Relaxed structures: Fm-3m LaMg3(110) on F-43m BeSe(110)

1 cell of LaMg3(110) on 2 of BeSe(110), with [1-10] along [001]; the film is strained by −2.4% and −2.4% in the plane and +1.5% along its normal. The learned potential PET-MAD placed the film on the substrate, for up to three pairs of terminations. DFT then relaxed up to 6 Å on each side of the interface, with the rest of the substrate held and the rest of the film rigid, and the same atoms of each slab alone.

The interface (20 Be, 5 La, 15 Mg and 20 Se atoms), relaxed in r2SCAN+rVV10:
60
Lattice="0 5.1555 0 -7.291 0 0 0 0 43.2" pbc="T T F"
Se -7.289 1.208 6.893
Se -3.643 1.208 6.893
Be -5.466 2.209 7.441
Be -1.821 2.209 7.441
Be -7.288 0.011 8.771
Be -3.643 0.011 8.771
Se -5.467 3.871 8.833
Se -1.821 3.871 8.833
Se -7.29 1.28 10.64
Se -3.645 1.28 10.64
Be -5.467 2.573 10.662
Be -1.821 2.573 10.662
Be -3.646 0 12.462
Be 0 0 12.462
Se -5.468 3.867 12.462
Se -1.823 3.867 12.462
Se -3.646 1.289 14.284
Se 0 1.289 14.284
Be -5.468 2.578 14.284
Be -1.823 2.578 14.284
Be -3.646 0 16.107
Be 0 0 16.107
Se -5.468 3.867 16.107
Se -1.823 3.867 16.107
Se -3.646 1.289 17.93
Se 0 1.289 17.93
Be -5.468 2.578 17.93
Be -1.823 2.578 17.93
Se -5.469 3.86 19.74
Se -1.822 3.86 19.74
Be -3.646 5.144 19.745
Be 0 5.15 19.759
Be -5.471 2.539 21.521
Be -1.82 2.539 21.521
Se -3.646 1.269 21.576
Se 0 1.271 21.602
Se -5.451 3.806 23.352
Se -1.839 3.806 23.352
Be -3.645 5.135 23.387
Be 0 0.059 23.499
Mg -5.402 0.262 25.609
Mg -1.889 0.262 25.609
La 0 2.819 25.608
Mg -3.645 2.78 25.756
La -3.645 0.173 28.214
Mg 0 0.166 28.325
Mg -5.535 2.748 28.29
Mg -1.756 2.748 28.289
Mg -5.43 0.207 30.95
Mg -3.645 2.785 30.948
La -0.001 2.784 30.95
Mg -1.859 0.207 30.95
La -3.648 0.208 33.644
Mg -0.001 0.204 33.633
Mg -5.532 2.786 33.561
Mg -1.76 2.784 33.559
Mg -3.65 2.785 36.007
La -0.002 2.784 36.231
Mg -5.345 0.208 36.369
Mg -1.95 0.209 36.371

The strained slab of Fm-3m LaMg3(110) alone (5 La and 15 Mg atoms), relaxed in r2SCAN+rVV10:
20
Lattice="0 5.1555 0 -7.291 0 0 0 0 24" pbc="T T F"
Mg -5.361 0.099 6.498
Mg -1.923 0.1 6.503
La -7.288 2.677 6.694
Mg -3.645 2.676 6.923
Mg -7.29 0.096 9.314
La -3.644 0.096 9.293
Mg -5.51 2.674 9.394
Mg -1.779 2.674 9.391
Mg -5.431 0.094 12.023
Mg -1.86 0.093 12.023
Mg -3.646 2.672 12.021
La -0.002 2.671 12.023
Mg -5.533 2.672 14.634
Mg -1.761 2.671 14.632
La -3.649 0.095 14.717
Mg -0.002 0.091 14.706
Mg -3.651 2.672 17.08
La -0.003 2.671 17.304
Mg -5.346 0.095 17.442
Mg -1.951 0.096 17.444
